Relaxed structures: P6222 NbSi2(10-10) on P42/nmc HfO2(101)

3 cells of NbSi2(10-10) on 4 of HfO2(101), with [0001] along [10-1]; the film is strained by −0.7% and −4.7% in the plane and +1.6% along its normal. The learned potential PET-MAD placed the film on the substrate, for up to three pairs of terminations. DFT then relaxed up to 6 Å on each side of the interface, with the rest of the substrate held and the rest of the film rigid, and the same atoms of each slab alone.

The interface (56 Hf, 27 Nb, 112 O and 54 Si atoms), relaxed in r2SCAN+rVV10:
249
Lattice="0 6.265 0 -14.2569 0 0 0 0 46.08" pbc="T T F"
O -12.491 5.683 6.615
O -8.926 5.683 6.615
O -5.362 5.683 6.615
O -1.798 5.683 6.615
O -10.693 2.238 6.818
O -7.128 2.238 6.818
O -3.564 2.238 6.818
O 0 2.238 6.818
Hf -12.481 1.302 7.449
Hf -8.917 1.302 7.449
Hf -5.352 1.302 7.449
Hf -1.788 1.302 7.449
Hf -14.245 4.524 7.546
Hf -10.681 4.524 7.546
Hf -7.116 4.524 7.546
Hf -3.552 4.524 7.546
O -12.471 3.644 8.13
O -8.907 3.644 8.13
O -5.343 3.644 8.13
O -1.779 3.644 8.13
O -10.698 0.114 8.375
O -7.134 0.114 8.375
O -3.57 0.114 8.375
O -0.006 0.114 8.375
O -12.479 1.509 9.517
O -8.915 1.509 9.517
O -5.35 1.509 9.517
O -1.786 1.509 9.517
O -14.255 4.261 9.78
O -10.691 4.261 9.78
O -7.126 4.261 9.78
O -3.562 4.261 9.78
Hf -10.692 0.277 10.419
Hf -7.127 0.277 10.419
Hf -3.563 0.277 10.419
Hf 0.001 0.277 10.419
Hf -12.476 3.38 10.375
Hf -8.911 3.38 10.375
Hf -5.347 3.38 10.375
Hf -1.783 3.38 10.375
O -12.474 5.679 11.002
O -8.91 5.679 11.002
O -5.346 5.679 11.002
O -1.782 5.679 11.002
O -10.693 2.149 11.269
O -7.128 2.149 11.269
O -3.564 2.149 11.269
O 0 2.149 11.269
O -12.475 3.565 12.459
O -8.911 3.565 12.459
O -5.346 3.565 12.459
O -1.782 3.565 12.459
O -10.693 0.022 12.744
O -7.128 0.022 12.744
O -3.564 0.022 12.744
O 0 0.022 12.744
Hf -10.693 2.3 13.334
Hf -7.128 2.3 13.334
Hf -3.564 2.3 13.334
Hf 0 2.3 13.334
Hf -12.475 5.433 13.334
Hf -8.911 5.433 13.334
Hf -5.346 5.433 13.334
Hf -1.782 5.433 13.334
O -12.475 1.446 13.925
O -8.911 1.446 13.925
O -5.346 1.446 13.925
O -1.782 1.446 13.925
O -10.693 4.168 14.209
O -7.128 4.168 14.209
O -3.564 4.168 14.209
O 0 4.168 14.209
O -12.475 5.593 15.391
O -8.911 5.593 15.391
O -5.346 5.593 15.391
O -1.782 5.593 15.391
O -10.693 2.05 15.675
O -7.128 2.05 15.675
O -3.564 2.05 15.675
O 0 2.05 15.675
Hf -12.475 1.196 16.265
Hf -8.911 1.196 16.265
Hf -5.346 1.196 16.265
Hf -1.782 1.196 16.265
Hf -10.693 4.328 16.265
Hf -7.128 4.328 16.265
Hf -3.564 4.328 16.265
Hf 0 4.328 16.265
O -12.475 3.474 16.856
O -8.911 3.474 16.856
O -5.346 3.474 16.856
O -1.782 3.474 16.856
O -10.693 6.196 17.14
O -7.128 6.196 17.14
O -3.564 6.196 17.14
O 0 6.196 17.14
O -12.475 1.356 18.322
O -8.911 1.356 18.322
O -5.346 1.356 18.322
O -1.782 1.356 18.322
O -10.693 4.077 18.606
O -7.128 4.077 18.606
O -3.564 4.077 18.606
O 0 4.077 18.606
Hf -10.693 0.091 19.197
Hf -7.128 0.091 19.197
Hf -3.564 0.091 19.197
Hf 0 0.091 19.197
Hf -12.475 3.223 19.197
Hf -8.911 3.223 19.197
Hf -5.346 3.223 19.197
Hf -1.782 3.223 19.197
O -12.475 5.502 19.787
O -8.911 5.502 19.787
O -5.346 5.502 19.787
O -1.782 5.502 19.787
O -10.693 1.959 20.072
O -7.128 1.959 20.072
O -3.564 1.959 20.072
O 0 1.959 20.072
O -8.967 3.358 21.25
O -5.34 3.378 21.236
O -12.541 3.445 21.277
O -1.754 3.397 21.277
O -7.134 6.092 21.543
O -10.674 6.068 21.571
O -3.494 6.104 21.56
O -0.052 6.093 21.596
Hf -10.706 2.08 22.114
Hf -7.052 2.057 22.127
Hf -3.509 2.082 22.128
Hf -14.201 2.177 22.108
Hf -8.894 5.201 22.079
Hf -5.308 5.252 22.114
Hf -1.789 5.23 22.263
Hf -12.509 5.321 22.26
O -12.476 1.219 22.55
O -5.275 1.23 22.618
O -8.914 1.27 22.783
O -1.687 1.387 22.879
O -10.773 3.937 23.049
O -7.129 3.923 22.954
O -3.598 3.919 23.017
O -0.035 4.027 23.163
O -8.879 5.322 24.138
O -5.393 5.413 24.114
O -2.21 5.606 24.257
O -7.061 1.653 24.355
O -12.495 5.504 24.369
O -10.712 1.738 24.48
O -3.561 1.784 24.606
O -14.018 1.867 24.652
Hf -8.833 0.948 24.933
Hf -10.541 4.036 25.035
Hf -7.082 4.094 24.976
Hf -1.645 1.179 25.081
Hf -3.618 4.153 25.053
Hf -5.313 0.979 25.203
Hf -14.061 4.061 25.226
Hf -12.303 1.047 25.484
O -8.818 3.079 25.544
O -1.749 3.327 25.498
O -5.394 3.186 25.57
O -12.264 3.259 25.785
O -7.117 5.817 26.04
O -10.499 5.926 25.97
O -0.288 5.965 25.985
O -4.264 5.785 26.262
Nb -5.768 5.74 27.852
Nb -0.938 5.729 27.895
Nb -10.561 5.768 27.963
Si -6.512 1.808 28.163
Si -2.077 1.613 28.288
Si -11.79 1.586 28.382
Si -14.227 3.503 28.351
Si -9.467 3.63 28.525
Si -4.655 3.642 28.597
Si -8.154 5.72 29.035
Si -12.91 5.678 29.108
Si -3.316 5.735 29.086
Nb -14.106 1.513 29.899
Nb -9.407 1.523 29.864
Nb -4.551 1.512 29.903
Nb -11.751 3.602 29.948
Nb -7 3.625 29.868
Nb -2.221 3.606 29.884
Si -10.537 5.691 30.742
Si -5.79 5.707 30.686
Si -1.026 5.688 30.721
Si -11.675 1.506 31.326
Si -6.93 1.521 31.263
Si -2.15 1.514 31.311
Si -14.164 3.608 31.322
Si -9.408 3.614 31.308
Si -4.672 3.62 31.311
Nb -12.925 5.695 32.019
Nb -8.162 5.704 31.998
Nb -3.411 5.698 31.999
Si -14.174 1.528 32.644
Si -9.42 1.53 32.621
Si -4.67 1.527 32.629
Si -11.666 3.6 32.64
Si -6.92 3.597 32.621
Si -2.167 3.6 32.633
Si -10.539 5.699 33.325
Si -5.792 5.696 33.315
Si -1.042 5.696 33.318
Nb -11.73 1.527 34.086
Nb -6.978 1.527 34.086
Nb -2.225 1.527 34.086
Nb -14.106 3.605 34.086
Nb -9.354 3.605 34.086
Nb -4.602 3.605 34.086
Si -12.918 5.699 34.885
Si -8.166 5.699 34.885
Si -3.414 5.699 34.885
Si -14.056 1.515 35.523
Si -9.304 1.515 35.523
Si -4.552 1.515 35.523
Si -11.775 3.618 35.518
Si -7.023 3.618 35.518
Si -2.271 3.618 35.518
Nb -10.542 5.7 36.165
Nb -5.79 5.7 36.165
Nb -1.038 5.7 36.165
Si -11.812 1.517 36.816
Si -7.06 1.517 36.816
Si -2.308 1.517 36.816
Si -14.016 3.621 36.815
Si -9.264 3.621 36.815
Si -4.511 3.621 36.815
Si -12.915 5.702 37.709
Si -8.163 5.702 37.709
Si -3.411 5.702 37.709
Nb -14.159 1.569 38.245
Nb -9.407 1.569 38.245
Nb -4.655 1.569 38.245
Nb -11.668 3.572 38.24
Nb -6.916 3.572 38.24
Nb -2.164 3.572 38.24
Si -10.54 5.703 39.031
Si -5.787 5.703 39.031
Si -1.035 5.703 39.031
Si -11.918 1.295 39.493
Si -7.166 1.295 39.493
Si -2.414 1.295 39.493
Si -13.903 3.856 39.492
Si -9.151 3.856 39.492
Si -4.398 3.856 39.492

The strained slab of P6222 NbSi2(10-10) alone (27 Nb and 54 Si atoms), relaxed in r2SCAN+rVV10:
81
Lattice="0 6.265 0 -14.2569 0 0 0 0 25.6" pbc="T T F"
Nb -10.552 5.648 7.01
Nb -5.8 5.647 7.01
Nb -1.048 5.648 7.01
Si -11.595 1.544 7.434
Si -6.843 1.544 7.434
Si -2.091 1.544 7.434
Si -9.507 3.487 7.436
Si -4.756 3.486 7.436
Si -0.003 3.487 7.436
Si -12.928 5.647 8.076
Si -8.176 5.647 8.076
Si -3.423 5.647 8.075
Nb -14.081 1.467 8.938
Nb -9.329 1.467 8.938
Nb -4.576 1.467 8.938
Nb -11.775 3.562 8.938
Nb -7.023 3.562 8.938
Nb -2.27 3.562 8.938
Si -10.552 5.647 9.716
Si -5.799 5.647 9.716
Si -1.047 5.647 9.716
Si -11.664 1.463 10.338
Si -6.912 1.463 10.338
Si -2.16 1.463 10.338
Si -14.191 3.567 10.338
Si -9.438 3.567 10.338
Si -4.686 3.567 10.338
Nb -12.928 5.648 11.03
Nb -8.176 5.648 11.03
Nb -3.423 5.648 11.03
Si -14.179 1.481 11.664
Si -9.427 1.48 11.664
Si -4.674 1.48 11.664
Si -11.676 3.551 11.663
Si -6.924 3.55 11.663
Si -2.172 3.551 11.663
Si -10.552 5.648 12.354
Si -5.799 5.648 12.354
Si -1.047 5.648 12.354
Nb -11.739 1.477 13.115
Nb -6.987 1.477 13.115
Nb -2.235 1.477 13.115
Nb -14.116 3.555 13.115
Nb -9.364 3.555 13.115
Nb -4.611 3.555 13.115
Si -12.928 5.649 13.914
Si -8.175 5.649 13.914
Si -3.423 5.649 13.914
Si -11.785 3.568 14.547
Si -7.033 3.568 14.547
Si -2.28 3.568 14.547
Si -14.066 1.465 14.551
Si -9.314 1.465 14.551
Si -4.561 1.465 14.551
Nb -10.552 5.649 15.194
Nb -5.8 5.649 15.194
Nb -1.047 5.649 15.194
Si -11.822 1.466 15.845
Si -7.069 1.466 15.845
Si -2.317 1.466 15.845
Si -14.026 3.57 15.844
Si -9.273 3.57 15.844
Si -4.521 3.57 15.844
Si -12.925 5.651 16.738
Si -8.173 5.651 16.738
Si -3.42 5.651 16.738
Nb -14.169 1.518 17.274
Nb -9.416 1.518 17.274
Nb -4.664 1.518 17.274
Nb -11.678 3.522 17.269
Nb -6.926 3.522 17.269
Nb -2.174 3.522 17.269
Si -10.549 5.653 18.06
Si -5.797 5.653 18.06
Si -1.044 5.653 18.06
Si -11.928 1.245 18.522
Si -7.175 1.245 18.522
Si -2.423 1.245 18.522
Si -13.913 3.806 18.521
Si -9.16 3.806 18.521
Si -4.408 3.806 18.521

The interface (56 Hf, 27 Nb, 112 O and 54 Si atoms), relaxed in r2SCAN+rVV10:
249
Lattice="0 6.265 0 -14.2569 0 0 0 0 46.08" pbc="T T F"
O -12.491 5.683 6.541
O -8.926 5.683 6.541
O -5.362 5.683 6.541
O -1.798 5.683 6.541
O -10.693 2.238 6.744
O -7.128 2.238 6.744
O -3.564 2.238 6.744
O 0 2.238 6.744
Hf -12.481 1.302 7.375
Hf -8.917 1.302 7.375
Hf -5.352 1.302 7.375
Hf -1.788 1.302 7.375
Hf -14.245 4.524 7.472
Hf -10.681 4.524 7.472
Hf -7.116 4.524 7.472
Hf -3.552 4.524 7.472
O -12.471 3.644 8.056
O -8.907 3.644 8.056
O -5.343 3.644 8.056
O -1.779 3.644 8.056
O -10.698 0.114 8.301
O -7.134 0.114 8.301
O -3.57 0.114 8.301
O -0.006 0.114 8.301
O -12.479 1.509 9.443
O -8.915 1.509 9.443
O -5.35 1.509 9.443
O -1.786 1.509 9.443
O -14.255 4.261 9.706
O -10.691 4.261 9.706
O -7.126 4.261 9.706
O -3.562 4.261 9.706
Hf -10.692 0.277 10.345
Hf -7.127 0.277 10.345
Hf -3.563 0.277 10.345
Hf 0.001 0.277 10.345
Hf -12.476 3.38 10.301
Hf -8.911 3.38 10.301
Hf -5.347 3.38 10.301
Hf -1.783 3.38 10.301
O -12.474 5.679 10.929
O -8.91 5.679 10.929
O -5.346 5.679 10.929
O -1.782 5.679 10.929
O -10.693 2.149 11.196
O -7.128 2.149 11.196
O -3.564 2.149 11.196
O 0 2.149 11.196
O -12.475 3.565 12.386
O -8.911 3.565 12.386
O -5.346 3.565 12.386
O -1.782 3.565 12.386
O -10.693 0.022 12.67
O -7.128 0.022 12.67
O -3.564 0.022 12.67
O 0 0.022 12.67
Hf -10.693 2.3 13.26
Hf -7.128 2.3 13.26
Hf -3.564 2.3 13.26
Hf 0 2.3 13.26
Hf -12.475 5.433 13.26
Hf -8.911 5.433 13.26
Hf -5.346 5.433 13.26
Hf -1.782 5.433 13.26
O -12.475 1.446 13.851
O -8.911 1.446 13.851
O -5.346 1.446 13.851
O -1.782 1.446 13.851
O -10.693 4.168 14.135
O -7.128 4.168 14.135
O -3.564 4.168 14.135
O 0 4.168 14.135
O -12.475 5.593 15.317
O -8.911 5.593 15.317
O -5.346 5.593 15.317
O -1.782 5.593 15.317
O -10.693 2.05 15.601
O -7.128 2.05 15.601
O -3.564 2.05 15.601
O 0 2.05 15.601
Hf -12.475 1.196 16.192
Hf -8.911 1.196 16.192
Hf -5.346 1.196 16.192
Hf -1.782 1.196 16.192
Hf -10.693 4.328 16.192
Hf -7.128 4.328 16.192
Hf -3.564 4.328 16.192
Hf 0 4.328 16.192
O -12.475 3.474 16.782
O -8.911 3.474 16.782
O -5.346 3.474 16.782
O -1.782 3.474 16.782
O -10.693 6.196 17.067
O -7.128 6.196 17.067
O -3.564 6.196 17.067
O 0 6.196 17.067
O -12.475 1.356 18.248
O -8.911 1.356 18.248
O -5.346 1.356 18.248
O -1.782 1.356 18.248
O -10.693 4.077 18.532
O -7.128 4.077 18.532
O -3.564 4.077 18.532
O 0 4.077 18.532
Hf -10.693 0.091 19.123
Hf -7.128 0.091 19.123
Hf -3.564 0.091 19.123
Hf 0 0.091 19.123
Hf -12.475 3.223 19.123
Hf -8.911 3.223 19.123
Hf -5.346 3.223 19.123
Hf -1.782 3.223 19.123
O -12.475 5.502 19.714
O -8.911 5.502 19.714
O -5.346 5.502 19.714
O -1.782 5.502 19.714
O -10.693 1.959 19.998
O -7.128 1.959 19.998
O -3.564 1.959 19.998
O 0 1.959 19.998
O -12.399 3.421 21.186
O -8.96 3.415 21.203
O -5.364 3.42 21.175
O -1.767 3.35 21.189
O -10.666 6.1 21.538
O -7.198 6.061 21.483
O -3.526 6.081 21.462
O -0.007 6.065 21.498
Hf -14.239 2.033 22.046
Hf -10.702 2.116 22.026
Hf -7.126 2.086 22.024
Hf -1.796 5.201 22.011
Hf -3.604 2.088 22.055
Hf -5.356 5.299 22.086
Hf -12.476 5.276 22.181
Hf -8.909 5.252 22.174
O -5.38 1.191 22.352
O -12.455 1.233 22.577
O -8.913 1.331 22.735
O -1.774 1.276 22.732
O -3.599 3.972 22.937
O -14.15 3.857 22.963
O -7.15 3.918 22.98
O -10.713 4 23.048
O -1.674 5.314 24.029
O -5.425 5.463 24.121
O -3.697 1.652 24.243
O -12.627 5.496 24.277
O -8.801 5.511 24.291
O -14.242 1.65 24.535
O -6.986 1.705 24.561
O -10.725 1.775 24.569
Hf -1.908 0.897 24.934
Hf -3.567 4.111 24.948
Hf -0.082 3.966 24.959
Hf -10.704 4.058 25.038
Hf -7.001 4.066 24.977
Hf -8.855 1.152 25.071
Hf -12.481 1.048 25.297
Hf -5.188 0.962 25.422
O -1.873 3.067 25.437
O -12.497 3.243 25.547
O -8.864 3.282 25.465
O -5.262 3.195 25.588
O -3.48 5.916 25.812
O -0.648 5.575 26.244
O -10.857 5.767 26.234
O -6.462 5.626 26.335
Si -8.641 1.462 27.839
Si -13.351 1.574 27.885
Si -3.864 1.754 27.919
Si -10.715 5.506 27.941
Si -1.008 5.527 27.898
Si -6.165 5.375 27.991
Si -12.054 3.53 28.605
Si -2.477 3.598 28.592
Si -7.449 3.436 28.661
Nb -6.146 1.343 29.328
Nb -1.42 1.402 29.324
Nb -3.719 5.715 29.299
Nb -10.92 1.391 29.384
Nb -8.461 5.639 29.41
Nb -13.143 5.675 29.418
Si -4.894 3.518 29.788
Si -0.16 3.538 29.924
Si -9.698 3.518 29.993
Si -3.827 1.493 30.744
Si -13.346 1.491 30.763
Si -8.587 1.46 30.762
Si -10.744 5.605 30.814
Si -5.991 5.577 30.788
Si -1.238 5.614 30.772
Nb -12.054 3.544 31.428
Nb -7.303 3.528 31.417
Nb -2.543 3.548 31.402
Si -3.778 5.641 32.036
Si -6.054 1.446 32.052
Si -10.817 1.453 32.08
Si -1.315 1.453 32.062
Si -13.29 5.639 32.077
Si -8.529 5.627 32.086
Si -9.671 3.539 32.722
Si -4.915 3.541 32.711
Si -0.17 3.54 32.714
Nb -13.236 1.447 33.521
Nb -8.484 1.447 33.521
Nb -3.732 1.447 33.521
Nb -10.86 5.634 33.521
Nb -6.108 5.634 33.521
Nb -1.356 5.634 33.521
Si -12.047 3.541 34.292
Si -7.295 3.541 34.292
Si -2.543 3.541 34.292
Si -10.919 1.442 34.964
Si -6.166 1.442 34.964
Si -1.414 1.442 34.964
Si -13.173 5.639 34.968
Si -8.42 5.639 34.968
Si -3.668 5.639 34.968
Nb -9.672 3.541 35.592
Nb -4.92 3.541 35.592
Nb -0.168 3.541 35.592
Si -13.21 1.458 36.31
Si -8.457 1.458 36.31
Si -3.705 1.458 36.31
Si -10.882 5.626 36.316
Si -6.13 5.626 36.316
Si -1.377 5.626 36.316
Si -12.05 3.544 36.903
Si -7.297 3.544 36.903
Si -2.545 3.544 36.903
Nb -10.896 1.46 37.703
Nb -6.144 1.46 37.703
Nb -1.391 1.46 37.703
Nb -13.196 5.63 37.71
Nb -8.444 5.63 37.71
Nb -3.691 5.63 37.71
Si -9.675 3.548 38.536
Si -4.923 3.548 38.536
Si -0.171 3.548 38.536
Si -13.225 1.397 39.254
Si -8.473 1.397 39.254
Si -3.721 1.397 39.254
Si -10.863 5.705 39.274
Si -6.111 5.705 39.274
Si -1.358 5.705 39.274
Nb -12.051 3.553 39.566
Nb -7.299 3.553 39.566
Nb -2.546 3.553 39.566

The strained slab of P6222 NbSi2(10-10) alone (27 Nb and 54 Si atoms), relaxed in r2SCAN+rVV10:
81
Lattice="0 6.265 0 -14.2569 0 0 0 0 25.6" pbc="T T F"
Si -13.35 1.719 7.029
Si -8.598 1.719 7.029
Si -3.846 1.719 7.029
Si -10.622 5.383 7.029
Si -5.869 5.383 7.029
Si -1.117 5.384 7.029
Si -11.986 3.552 7.57
Si -7.234 3.551 7.57
Si -2.481 3.552 7.57
Nb -10.858 1.409 8.288
Nb -6.105 1.409 8.288
Nb -1.353 1.409 8.288
Nb -13.114 5.694 8.288
Nb -8.362 5.694 8.288
Nb -3.61 5.694 8.288
Si -9.61 3.552 8.96
Si -4.858 3.552 8.96
Si -0.105 3.552 8.96
Si -13.267 1.482 9.724
Si -8.514 1.482 9.724
Si -3.762 1.482 9.724
Si -10.705 5.621 9.724
Si -5.953 5.621 9.724
Si -1.201 5.621 9.724
Nb -11.986 3.552 10.4
Nb -7.234 3.552 10.4
Nb -2.482 3.552 10.4
Si -10.743 1.461 11.024
Si -5.991 1.461 11.024
Si -1.239 1.461 11.024
Si -13.229 5.643 11.025
Si -8.476 5.643 11.025
Si -3.724 5.643 11.025
Si -9.61 3.552 11.699
Si -4.858 3.552 11.699
Si -0.105 3.552 11.699
Nb -13.174 1.458 12.482
Nb -8.422 1.458 12.482
Nb -3.67 1.458 12.482
Nb -10.798 5.645 12.482
Nb -6.046 5.645 12.482
Nb -1.293 5.645 12.482
Si -11.985 3.552 13.254
Si -7.233 3.552 13.254
Si -2.481 3.552 13.254
Si -10.857 1.453 13.925
Si -6.104 1.453 13.925
Si -1.352 1.453 13.925
Si -13.111 5.65 13.929
Si -8.358 5.65 13.929
Si -3.606 5.65 13.929
Nb -9.61 3.553 14.554
Nb -4.858 3.553 14.554
Nb -0.106 3.553 14.554
Si -13.147 1.47 15.271
Si -8.395 1.47 15.271
Si -3.643 1.47 15.271
Si -10.82 5.637 15.278
Si -6.068 5.637 15.278
Si -1.315 5.637 15.278
Si -11.987 3.555 15.864
Si -7.235 3.555 15.864
Si -2.483 3.555 15.864
Nb -10.834 1.472 16.664
Nb -6.082 1.472 16.664
Nb -1.329 1.472 16.664
Nb -13.134 5.641 16.671
Nb -8.382 5.641 16.671
Nb -3.629 5.641 16.671
Si -9.613 3.559 17.497
Si -4.861 3.559 17.497
Si -0.109 3.559 17.497
Si -13.163 1.409 18.215
Si -8.411 1.409 18.215
Si -3.659 1.409 18.215
Si -10.801 5.716 18.235
Si -6.049 5.716 18.235
Si -1.296 5.716 18.235
Nb -11.989 3.564 18.527
Nb -7.237 3.564 18.527
Nb -2.484 3.564 18.527

The interface (56 Hf, 27 Nb, 112 O and 54 Si atoms), relaxed in r2SCAN+rVV10:
249
Lattice="0 6.265 0 -14.2569 0 0 0 0 46.08" pbc="T T F"
O -12.491 5.683 6.603
O -8.926 5.683 6.603
O -5.362 5.683 6.603
O -1.798 5.683 6.603
O -10.693 2.238 6.806
O -7.128 2.238 6.806
O -3.564 2.238 6.806
O 0 2.238 6.806
Hf -12.481 1.302 7.437
Hf -8.917 1.302 7.437
Hf -5.352 1.302 7.437
Hf -1.788 1.302 7.437
Hf -14.245 4.524 7.534
Hf -10.681 4.524 7.534
Hf -7.116 4.524 7.534
Hf -3.552 4.524 7.534
O -12.471 3.644 8.118
O -8.907 3.644 8.118
O -5.343 3.644 8.118
O -1.779 3.644 8.118
O -10.698 0.114 8.363
O -7.134 0.114 8.363
O -3.57 0.114 8.363
O -0.006 0.114 8.363
O -12.479 1.509 9.505
O -8.915 1.509 9.505
O -5.35 1.509 9.505
O -1.786 1.509 9.505
O -14.255 4.261 9.767
O -10.691 4.261 9.767
O -7.126 4.261 9.767
O -3.562 4.261 9.767
Hf -10.692 0.277 10.407
Hf -7.127 0.277 10.407
Hf -3.563 0.277 10.407
Hf 0.001 0.277 10.407
Hf -12.476 3.38 10.363
Hf -8.911 3.38 10.363
Hf -5.347 3.38 10.363
Hf -1.783 3.38 10.363
O -12.474 5.679 10.99
O -8.91 5.679 10.99
O -5.346 5.679 10.99
O -1.782 5.679 10.99
O -10.693 2.149 11.257
O -7.128 2.149 11.257
O -3.564 2.149 11.257
O 0 2.149 11.257
O -12.475 3.565 12.447
O -8.911 3.565 12.447
O -5.346 3.565 12.447
O -1.782 3.565 12.447
O -10.693 0.022 12.731
O -7.128 0.022 12.731
O -3.564 0.022 12.731
O 0 0.022 12.731
Hf -10.693 2.3 13.322
Hf -7.128 2.3 13.322
Hf -3.564 2.3 13.322
Hf 0 2.3 13.322
Hf -12.475 5.433 13.322
Hf -8.911 5.433 13.322
Hf -5.346 5.433 13.322
Hf -1.782 5.433 13.322
O -12.475 1.446 13.913
O -8.911 1.446 13.913
O -5.346 1.446 13.913
O -1.782 1.446 13.913
O -10.693 4.168 14.197
O -7.128 4.168 14.197
O -3.564 4.168 14.197
O 0 4.168 14.197
O -12.475 5.593 15.379
O -8.911 5.593 15.379
O -5.346 5.593 15.379
O -1.782 5.593 15.379
O -10.693 2.05 15.663
O -7.128 2.05 15.663
O -3.564 2.05 15.663
O 0 2.05 15.663
Hf -12.475 1.196 16.253
Hf -8.911 1.196 16.253
Hf -5.346 1.196 16.253
Hf -1.782 1.196 16.253
Hf -10.693 4.328 16.253
Hf -7.128 4.328 16.253
Hf -3.564 4.328 16.253
Hf 0 4.328 16.253
O -12.475 3.474 16.844
O -8.911 3.474 16.844
O -5.346 3.474 16.844
O -1.782 3.474 16.844
O -10.693 6.196 17.128
O -7.128 6.196 17.128
O -3.564 6.196 17.128
O 0 6.196 17.128
O -12.475 1.356 18.31
O -8.911 1.356 18.31
O -5.346 1.356 18.31
O -1.782 1.356 18.31
O -10.693 4.077 18.594
O -7.128 4.077 18.594
O -3.564 4.077 18.594
O 0 4.077 18.594
Hf -10.693 0.091 19.185
Hf -7.128 0.091 19.185
Hf -3.564 0.091 19.185
Hf 0 0.091 19.185
Hf -12.475 3.223 19.185
Hf -8.911 3.223 19.185
Hf -5.346 3.223 19.185
Hf -1.782 3.223 19.185
O -12.475 5.502 19.775
O -8.911 5.502 19.775
O -5.346 5.502 19.775
O -1.782 5.502 19.775
O -10.693 1.959 20.06
O -7.128 1.959 20.06
O -3.564 1.959 20.06
O 0 1.959 20.06
O -1.749 3.348 21.249
O -12.403 3.421 21.224
O -5.357 3.395 21.245
O -8.928 3.401 21.262
O -0.025 6.032 21.506
O -10.646 6.075 21.534
O -3.572 6.134 21.525
O -7.183 6.128 21.593
Hf -1.816 5.221 22.023
Hf -14.219 2.058 22.102
Hf -3.587 2.099 22.133
Hf -10.773 2.159 22.081
Hf -5.381 5.258 22.103
Hf -7.185 2.098 22.183
Hf -8.921 5.23 22.205
Hf -12.469 5.298 22.194
O -12.474 1.171 22.471
O -5.365 1.293 22.697
O -1.737 1.231 22.763
O -9.034 1.365 22.832
O -3.543 4.013 22.931
O -14.069 3.878 23.001
O -7.158 3.948 23.061
O -10.722 4.043 23.066
O -1.602 5.275 24.052
O -5.318 5.425 24.11
O -12.617 5.508 24.336
O -8.849 5.513 24.311
O -3.499 1.835 24.351
O -7.174 1.598 24.521
O -14.141 1.79 24.567
O -11.019 1.927 24.609
Hf -1.797 0.858 24.929
Hf -3.612 4.155 24.941
Hf -9.149 1.173 25.048
Hf -14.249 4.105 24.988
Hf -5.302 1.03 25.103
Hf -10.668 4.207 25.087
Hf -7.063 4.225 25.134
O -5.334 3.209 25.375
O -8.934 3.267 25.374
Hf -12.585 0.951 25.638
O -1.826 3.185 25.709
O -3.358 5.967 25.764
O -12.5 3.456 25.987
O -10.712 6.057 26.047
O -0.32 5.796 26.146
O -6.407 5.879 26.241
Si -1.89 3.31 27.539
Si -11.972 3.647 27.71
Si -14.109 1.779 27.839
Si -4.241 1.792 27.752
Si -8.867 1.57 27.859
Si -7.21 3.436 27.904
Nb -10.504 5.731 28.173
Nb -5.814 5.744 28.171
Nb -0.923 5.666 28.227
Si -11.659 1.582 28.964
Si -2.152 1.48 29.052
Si -9.357 3.653 29.082
Si -4.629 3.683 29.113
Si -6.845 1.481 29.245
Si -14.01 3.695 29.197
Si -3.342 5.666 29.408
Si -8.121 5.701 29.456
Si -12.806 5.752 29.476
Nb -14.002 1.53 30.483
Nb -9.278 1.517 30.462
Nb -4.471 1.511 30.464
Nb -11.672 3.641 30.512
Nb -2.185 3.609 30.503
Nb -6.954 3.659 30.502
Si -0.978 5.704 31.241
Si -10.47 5.72 31.287
Si -5.711 5.716 31.292
Si -11.599 1.541 31.918
Si -6.84 1.545 31.929
Si -2.086 1.531 31.926
Si -14.112 3.621 31.93
Si -9.343 3.622 31.915
Si -4.587 3.609 31.912
Nb -12.846 5.714 32.565
Nb -8.091 5.716 32.597
Nb -3.343 5.709 32.576
Si -14.085 1.537 33.257
Si -9.332 1.537 33.257
Si -4.58 1.537 33.257
Si -11.603 3.621 33.257
Si -6.851 3.621 33.257
Si -2.099 3.621 33.257
Si -10.47 5.712 33.916
Si -5.718 5.712 33.916
Si -0.965 5.712 33.916
Nb -11.658 1.544 34.669
Nb -6.905 1.544 34.669
Nb -2.153 1.544 34.669
Nb -14.032 3.617 34.666
Nb -9.28 3.617 34.666
Nb -4.528 3.617 34.666
Si -12.849 5.714 35.477
Si -8.097 5.714 35.477
Si -3.345 5.714 35.477
Si -11.712 3.598 36.146
Si -6.96 3.598 36.146
Si -2.208 3.598 36.146
Si -13.966 1.568 36.152
Si -9.214 1.568 36.152
Si -4.461 1.568 36.152
Nb -10.471 5.717 36.719
Nb -5.719 5.717 36.719
Nb -0.967 5.717 36.719
Si -11.694 1.504 37.542
Si -6.942 1.504 37.542
Si -2.189 1.504 37.542
Si -13.993 3.675 37.541
Si -9.24 3.675 37.541
Si -4.488 3.675 37.541
Si -12.822 5.721 38.089
Si -8.069 5.721 38.089
Si -3.317 5.721 38.089
Nb -14.067 1.574 38.826
Nb -9.315 1.574 38.826
Nb -4.563 1.574 38.826
Nb -11.616 3.599 38.817
Nb -6.864 3.599 38.817
Nb -2.111 3.599 38.817
Si -10.225 5.59 39.518
Si -5.473 5.59 39.518
Si -0.721 5.59 39.518
